Relaxed structures: Fm-3m Pt(110) on Pm-3m CoGa(110)

1 cell of Pt(110) on 1 of CoGa(110), with [1-10] along [001]; the film is strained by +1.9% and +1.9% in the plane and −1.9% along its normal. The learned potential PET-MAD placed the film on the substrate, for up to three pairs of terminations. DFT then relaxed up to 6 Å on each side of the interface, with the rest of the substrate held and the rest of the film rigid, and the same atoms of each slab alone.

The interface (Co6Ga6Pt9), relaxed in r2SCAN+rVV10:
21
Lattice="2.8358 0 0 0 4.0104 0 0 0 36" pbc="T T F"
Ga 1.416 0.001 6.568
Co 2.835 2.005 6.854
Ga 1.417 2.003 8.742
Co 2.835 4.008 8.777
Ga 1.417 0 10.735
Co 0.001 2.005 10.757
Co 0 0 12.726
Ga 1.418 2.005 12.772
Ga 1.418 4.009 14.7
Co 0 2.004 14.786
Co 0 4.009 16.595
Ga 1.418 2.002 17.02
Pt 1.418 4.004 18.721
Pt 2.835 1.998 20.075
Pt 1.418 4.002 21.437
Pt 0.002 1.994 22.786
Pt 1.422 3.998 24.155
Pt 0.007 1.995 25.488
Pt 1.427 4.002 26.827
Pt 0.015 1.996 28.336
Pt 1.436 4.001 29.443

The strained slab of Fm-3m Pt(110) alone (Pt9), relaxed in r2SCAN+rVV10:
9
Lattice="2.8358 0 0 0 4.0104 0 0 0 24" pbc="T T F"
Pt 1.502 3.999 6.74
Pt 0.067 1.993 7.823
Pt 1.435 3.994 9.349
Pt 0.005 1.987 10.639
Pt 1.423 3.992 12.014
Pt 0.007 1.988 13.347
Pt 1.427 3.995 14.686
Pt 0.015 1.99 16.195
Pt 1.437 3.995 17.302
